Relaxed structures from a DFT study of Mo(cyclo[C(CHCH3)CHCHCHCH]) adsorbed on Mo(110)

They can include metastable forms and reference structures, such as a clean host or a free molecule. Learned potentials proposed many of the starting structures, and made any amorphous part.

A slab (C7H8Mo65), relaxed in rev-vdW-DF2 with the first 32 atoms held:
80
Lattice="10.9074 0 0 -3.6358 10.2836 0 0 0 25" pbc="T T F"
Mo 0 0 6
Mo 2.727 0 6
Mo 5.454 0 6
Mo 8.181 0 6
Mo -0.909 2.571 6
Mo 1.818 2.571 6
Mo 4.545 2.571 6
Mo 7.272 2.571 6
Mo -1.818 5.142 6
Mo 0.909 5.142 6
Mo 3.636 5.142 6
Mo 6.363 5.142 6
Mo -2.727 7.713 6
Mo 0 7.713 6
Mo 2.727 7.713 6
Mo 5.454 7.713 6
Mo 0.909 1.285 8.226
Mo 3.636 1.285 8.226
Mo 6.363 1.285 8.226
Mo 9.089 1.285 8.226
Mo 0 3.856 8.226
Mo 2.727 3.856 8.226
Mo 5.454 3.856 8.226
Mo 8.181 3.856 8.226
Mo -0.909 6.427 8.226
Mo 1.818 6.427 8.226
Mo 4.545 6.427 8.226
Mo 7.272 6.427 8.226
Mo -1.818 8.998 8.226
Mo 0.909 8.998 8.226
Mo 3.636 8.998 8.226
Mo 6.363 8.998 8.226
Mo 1.813 2.576 10.439
Mo 3.646 5.178 10.445
Mo 2.733 7.729 10.441
Mo 7.258 10.263 10.427
Mo 5.446 0.005 10.467
Mo 8.168 0.009 10.463
Mo 4.554 2.576 10.469
Mo 7.27 2.575 10.468
Mo 9.997 2.556 10.452
Mo -1.813 5.129 10.47
Mo 6.366 5.145 10.464
Mo 0.909 5.158 10.496
Mo -2.714 7.701 10.467
Mo 0.019 7.717 10.469
Mo 5.45 7.709 10.466
Mo -0.925 10.278 10.463
Mo 0.895 1.286 12.628
Mo 6.347 1.294 12.63
Mo 9.051 1.277 12.607
Mo 2.768 3.831 12.627
Mo 5.486 3.859 12.627
Mo 8.189 3.852 12.606
Mo 4.537 6.42 12.602
Mo 7.235 6.47 12.633
Mo -1.845 9.002 12.648
Mo 0.921 9.022 12.601
Mo 3.621 8.991 12.595
Mo 6.312 9.033 12.558
Mo 3.684 1.265 12.654
Mo 0.006 3.865 12.715
Mo 1.83 6.375 12.732
Mo -0.951 6.475 12.686
Mo 1.794 2.549 14.431
C -2.092 7.144 14.628
H -2.416 9.412 14.612
C -0.876 4.873 14.731
C -0.91 6.331 14.84
H 7.874 6.567 14.825
C 0.464 6.811 14.827
C 0.525 4.436 14.921
C 1.363 5.678 14.905
H 9.194 4.278 15.118
H 0.743 7.815 15.159
C -2.13 8.523 15.264
H 2.292 5.726 15.477
H 0.66 3.745 15.811
H -1.181 8.783 15.752
H -2.94 8.57 16.011

A slab (C7H8Mo65), relaxed in rev-vdW-DF2 with the first 32 atoms held:
80
Lattice="10.9074 0 0 -3.6358 10.2836 0 0 0 25" pbc="T T F"
Mo 0 0 6
Mo 2.727 0 6
Mo 5.454 0 6
Mo 8.181 0 6
Mo -0.909 2.571 6
Mo 1.818 2.571 6
Mo 4.545 2.571 6
Mo 7.272 2.571 6
Mo -1.818 5.142 6
Mo 0.909 5.142 6
Mo 3.636 5.142 6
Mo 6.363 5.142 6
Mo -2.727 7.713 6
Mo 0 7.713 6
Mo 2.727 7.713 6
Mo 5.454 7.713 6
Mo 0.909 1.285 8.226
Mo 3.636 1.285 8.226
Mo 6.363 1.285 8.226
Mo 9.089 1.285 8.226
Mo 0 3.856 8.226
Mo 2.727 3.856 8.226
Mo 5.454 3.856 8.226
Mo 8.181 3.856 8.226
Mo -0.909 6.427 8.226
Mo 1.818 6.427 8.226
Mo 4.545 6.427 8.226
Mo 7.272 6.427 8.226
Mo -1.818 8.998 8.226
Mo 0.909 8.998 8.226
Mo 3.636 8.998 8.226
Mo 6.363 8.998 8.226
Mo 2.706 0.006 10.449
Mo 7.256 2.547 10.44
Mo 3.658 5.154 10.442
Mo 0.01 7.74 10.434
Mo 7.255 10.273 10.439
Mo 5.431 0.014 10.484
Mo 1.834 2.58 10.469
Mo 4.535 2.574 10.462
Mo 9.997 2.558 10.484
Mo -1.8 5.135 10.454
Mo 6.361 5.132 10.47
Mo 0.924 5.162 10.454
Mo -2.717 7.71 10.465
Mo 2.733 7.718 10.471
Mo 5.459 7.709 10.467
Mo 4.534 10.281 10.466
Mo 0.88 1.198 12.639
Mo 6.375 1.318 12.593
Mo 9.082 1.286 12.648
Mo 2.73 3.842 12.621
Mo 5.429 3.882 12.609
Mo 8.17 3.875 12.645
Mo 4.558 6.423 12.621
Mo 1.841 6.458 12.576
Mo -1.85 8.963 12.598
Mo 0.881 8.995 12.583
Mo 3.644 9.012 12.599
Mo 6.356 8.951 12.592
Mo -0.907 6.417 12.663
Mo 7.245 6.433 12.67
Mo 3.667 1.297 12.76
Mo 0.102 3.86 12.776
Mo -1.683 5.029 14.455
C -0.234 1.887 14.666
C 1.575 3.427 14.688
C 0.992 1.115 14.846
C 2.119 2.024 14.791
C 0.084 3.336 14.871
H 9.706 1.491 15.023
C 3.491 1.648 15.023
H 2.093 4.222 15.24
H 1.026 0.13 15.31
H 4.129 2.498 15.294
H -0.371 9.792 15.451
H 4.854 0.179 15.843
C 3.777 0.402 15.845
H -0.344 3.825 15.79
H 3.454 0.537 16.895

A slab (C7H8Mo65), relaxed in rev-vdW-DF2 with the first 32 atoms held:
80
Lattice="10.9074 0 0 -3.6358 10.2836 0 0 0 25" pbc="T T F"
Mo 0 0 6
Mo 2.727 0 6
Mo 5.454 0 6
Mo 8.181 0 6
Mo -0.909 2.571 6
Mo 1.818 2.571 6
Mo 4.545 2.571 6
Mo 7.272 2.571 6
Mo -1.818 5.142 6
Mo 0.909 5.142 6
Mo 3.636 5.142 6
Mo 6.363 5.142 6
Mo -2.727 7.713 6
Mo 0 7.713 6
Mo 2.727 7.713 6
Mo 5.454 7.713 6
Mo 0.909 1.285 8.226
Mo 3.636 1.285 8.226
Mo 6.363 1.285 8.226
Mo 9.089 1.285 8.226
Mo 0 3.856 8.226
Mo 2.727 3.856 8.226
Mo 5.454 3.856 8.226
Mo 8.181 3.856 8.226
Mo -0.909 6.427 8.226
Mo 1.818 6.427 8.226
Mo 4.545 6.427 8.226
Mo 7.272 6.427 8.226
Mo -1.818 8.998 8.226
Mo 0.909 8.998 8.226
Mo 3.636 8.998 8.226
Mo 6.363 8.998 8.226
Mo 6.365 5.143 10.449
Mo 3.646 5.154 10.448
Mo 7.243 10.265 10.434
Mo 5.453 0.003 10.458
Mo -0.9 2.568 10.483
Mo 1.803 2.583 10.45
Mo 4.559 2.566 10.454
Mo 7.288 2.554 10.478
Mo -1.805 5.136 10.469
Mo 0.923 5.149 10.469
Mo -2.717 7.704 10.456
Mo 0.006 7.715 10.465
Mo 2.725 7.716 10.482
Mo 5.453 7.705 10.462
Mo -0.913 10.277 10.457
Mo 4.523 10.282 10.456
Mo 0.938 1.236 12.624
Mo 3.658 1.262 12.613
Mo 2.74 3.875 12.623
Mo 5.473 3.88 12.575
Mo 8.138 3.926 12.6
Mo -0.904 6.429 12.613
Mo 1.798 6.433 12.622
Mo 4.546 6.425 12.596
Mo 7.276 6.442 12.611
Mo -1.783 8.96 12.625
Mo 0.896 9.01 12.613
Mo 3.643 8.974 12.594
Mo 6.402 8.985 12.561
Mo 6.382 1.293 12.715
Mo 9.098 1.252 12.713
Mo -0.024 3.845 12.798
Mo 1.688 2.571 14.435
H 5.57 1.854 14.453
C 9.194 3.086 14.512
C 7.691 0.936 14.679
H 8.337 3.814 14.689
C 8.956 1.674 14.92
H 4.147 10.181 15.034
C 6.419 1.575 15.207
C -0.433 3.503 15.17
H -0.334 4.516 15.565
C 10.053 1.254 15.703
H 6.6 2.539 15.703
H 5.886 0.891 15.882
C 0.031 2.34 15.934
H 10.152 0.259 16.139
H 0.679 2.404 16.819

A slab (C7H8Mo65), relaxed in rev-vdW-DF2 with the first 32 atoms held:
80
Lattice="10.9074 0 0 -3.6358 10.2836 0 0 0 25" pbc="T T F"
Mo 0 0 6
Mo 2.727 0 6
Mo 5.454 0 6
Mo 8.181 0 6
Mo -0.909 2.571 6
Mo 1.818 2.571 6
Mo 4.545 2.571 6
Mo 7.272 2.571 6
Mo -1.818 5.142 6
Mo 0.909 5.142 6
Mo 3.636 5.142 6
Mo 6.363 5.142 6
Mo -2.727 7.713 6
Mo 0 7.713 6
Mo 2.727 7.713 6
Mo 5.454 7.713 6
Mo 0.909 1.285 8.226
Mo 3.636 1.285 8.226
Mo 6.363 1.285 8.226
Mo 9.089 1.285 8.226
Mo 0 3.856 8.226
Mo 2.727 3.856 8.226
Mo 5.454 3.856 8.226
Mo 8.181 3.856 8.226
Mo -0.909 6.427 8.226
Mo 1.818 6.427 8.226
Mo 4.545 6.427 8.226
Mo 7.272 6.427 8.226
Mo -1.818 8.998 8.226
Mo 0.909 8.998 8.226
Mo 3.636 8.998 8.226
Mo 6.363 8.998 8.226
Mo 2.705 0.005 10.44
Mo 1.858 2.592 10.428
Mo 9.976 2.581 10.446
Mo 8.168 7.683 10.439
Mo 7.26 10.256 10.443
Mo 8.165 0.011 10.48
Mo 4.564 2.549 10.459
Mo 7.265 2.58 10.477
Mo -1.812 5.137 10.459
Mo 0.917 5.142 10.457
Mo 3.656 5.135 10.48
Mo 6.368 5.142 10.463
Mo 0.005 7.703 10.476
Mo 2.729 7.713 10.455
Mo 5.443 7.713 10.45
Mo 1.793 10.276 10.474
Mo 9.093 1.289 12.649
Mo 0.834 1.399 12.568
Mo 8.21 3.828 12.633
Mo -0.014 3.926 12.612
Mo 2.716 3.855 12.611
Mo -0.876 6.41 12.623
Mo 1.855 6.419 12.622
Mo 4.548 6.464 12.599
Mo 7.292 6.471 12.551
Mo 0.958 8.932 12.632
Mo 3.686 8.983 12.614
Mo 3.567 1.201 12.741
Mo 6.385 1.243 12.722
Mo 5.474 3.881 12.69
Mo -1.801 8.954 12.658
Mo 6.384 9.034 12.652
Mo 1.476 0.21 14.457
C 4.856 0.523 14.681
C 3.918 2.68 14.657
C 5.384 2.807 14.847
C 3.575 1.25 14.876
C 5.983 1.467 14.872
H 8.177 3.439 14.87
C 6.055 4.039 14.992
H 1.301 9.77 15.042
H 3.248 3.463 15.053
H 5.436 4.896 15.277
H 6.827 1.228 15.524
C 7.48 4.082 15.476
H 7.881 5.104 15.493
H 2.936 0.964 15.771
H 7.577 3.655 16.492

A slab (C7H8Mo65), relaxed in rev-vdW-DF2 with the first 32 atoms held:
80
Lattice="10.9074 0 0 -3.6358 10.2836 0 0 0 25" pbc="T T F"
Mo 0 0 6
Mo 2.727 0 6
Mo 5.454 0 6
Mo 8.181 0 6
Mo -0.909 2.571 6
Mo 1.818 2.571 6
Mo 4.545 2.571 6
Mo 7.272 2.571 6
Mo -1.818 5.142 6
Mo 0.909 5.142 6
Mo 3.636 5.142 6
Mo 6.363 5.142 6
Mo -2.727 7.713 6
Mo 0 7.713 6
Mo 2.727 7.713 6
Mo 5.454 7.713 6
Mo 0.909 1.285 8.226
Mo 3.636 1.285 8.226
Mo 6.363 1.285 8.226
Mo 9.089 1.285 8.226
Mo 0 3.856 8.226
Mo 2.727 3.856 8.226
Mo 5.454 3.856 8.226
Mo 8.181 3.856 8.226
Mo -0.909 6.427 8.226
Mo 1.818 6.427 8.226
Mo 4.545 6.427 8.226
Mo 7.272 6.427 8.226
Mo -1.818 8.998 8.226
Mo 0.909 8.998 8.226
Mo 3.636 8.998 8.226
Mo 6.363 8.998 8.226
Mo 5.454 0.036 10.438
Mo 6.368 5.147 10.447
Mo 8.16 7.689 10.44
Mo -0.886 10.273 10.437
Mo 10.901 0.003 10.475
Mo 1.82 2.544 10.458
Mo -0.907 2.577 10.455
Mo 4.523 2.587 10.464
Mo 7.263 2.583 10.477
Mo 0.925 5.14 10.489
Mo 3.646 5.135 10.476
Mo 9.089 5.133 10.456
Mo -0.015 7.696 10.451
Mo 2.729 7.702 10.456
Mo 5.45 7.715 10.457
Mo 4.547 10.282 10.455
Mo 0.868 1.287 12.602
Mo 6.399 1.274 12.609
Mo 9.089 1.313 12.615
Mo -0.035 3.881 12.603
Mo 8.187 3.88 12.602
Mo 4.578 6.434 12.581
Mo 7.287 6.442 12.582
Mo -0.888 6.453 12.647
Mo 1.026 8.949 12.612
Mo -1.852 9.001 12.634
Mo 3.693 9.017 12.604
Mo 6.341 9.025 12.615
Mo 3.593 1.235 12.738
Mo 5.471 3.796 12.713
Mo 2.693 3.911 12.727
Mo 1.799 6.39 12.691
Mo -0.313 9.443 14.464
C 5.192 2.19 14.651
C 2.873 2.583 14.799
C 2.877 5.149 14.849
H 4.684 6.467 14.777
C 3.875 1.502 14.876
C 5.005 3.64 14.861
C 3.554 3.866 14.858
H 6.105 1.698 15.03
H 1.862 2.447 15.19
H 1.881 5.125 15.311
C 3.722 6.311 15.344
H 3.178 7.263 15.35
H 5.691 4.235 15.469
H 3.816 0.827 15.775
H 4.089 6.112 16.37

A slab (C7H8Mo65), relaxed in rev-vdW-DF2 with the first 32 atoms held:
80
Lattice="10.9074 0 0 -3.6358 10.2836 0 0 0 25" pbc="T T F"
Mo 0 0 6
Mo 2.727 0 6
Mo 5.454 0 6
Mo 8.181 0 6
Mo -0.909 2.571 6
Mo 1.818 2.571 6
Mo 4.545 2.571 6
Mo 7.272 2.571 6
Mo -1.818 5.142 6
Mo 0.909 5.142 6
Mo 3.636 5.142 6
Mo 6.363 5.142 6
Mo -2.727 7.713 6
Mo 0 7.713 6
Mo 2.727 7.713 6
Mo 5.454 7.713 6
Mo 0.909 1.285 8.226
Mo 3.636 1.285 8.226
Mo 6.363 1.285 8.226
Mo 9.089 1.285 8.226
Mo 0 3.856 8.226
Mo 2.727 3.856 8.226
Mo 5.454 3.856 8.226
Mo 8.181 3.856 8.226
Mo -0.909 6.427 8.226
Mo 1.818 6.427 8.226
Mo 4.545 6.427 8.226
Mo 7.272 6.427 8.226
Mo -1.818 8.998 8.226
Mo 0.909 8.998 8.226
Mo 3.636 8.998 8.226
Mo 6.363 8.998 8.226
Mo -1.797 5.161 10.433
Mo 5.466 7.733 10.442
Mo 1.812 10.257 10.423
Mo 8.172 -0.001 10.461
Mo 10.904 0.006 10.47
Mo -0.901 2.578 10.463
Mo 1.795 2.559 10.451
Mo 4.533 2.552 10.458
Mo 7.256 2.579 10.451
Mo 0.918 5.14 10.469
Mo 3.64 5.121 10.466
Mo 6.361 5.155 10.491
Mo -2.724 7.716 10.474
Mo 0.005 7.707 10.468
Mo 2.743 7.697 10.48
Mo -0.917 10.279 10.476
Mo 3.613 1.246 12.573
Mo 0.898 1.31 12.62
Mo 9.12 1.302 12.644
Mo 0.039 3.848 12.621
Mo 8.203 3.83 12.644
Mo 2.75 3.885 12.649
Mo -0.906 6.404 12.597
Mo 1.812 6.423 12.633
Mo 7.324 6.393 12.616
Mo -1.819 8.989 12.601
Mo 0.934 8.985 12.589
Mo 3.599 9.009 12.631
Mo 6.379 9.023 12.625
Mo 6.366 1.277 12.659
Mo 4.608 6.503 12.7
Mo 5.396 3.822 12.788
Mo 7.152 2.644 14.461
C 3.336 5.625 14.563
C 3.876 4.212 14.673
C 4.481 7.976 14.663
C 5.675 5.744 14.819
C 4.47 6.529 14.845
H 6.614 8.691 14.761
C 5.35 4.307 14.927
H 3.481 8.428 14.875
H 2.345 5.874 14.991
H 6.65 6.136 15.139
H 3.321 3.455 15.24
C 5.625 8.73 15.318
H 5.375 9.788 15.462
H 5.745 3.752 15.821
H 5.903 8.288 16.293
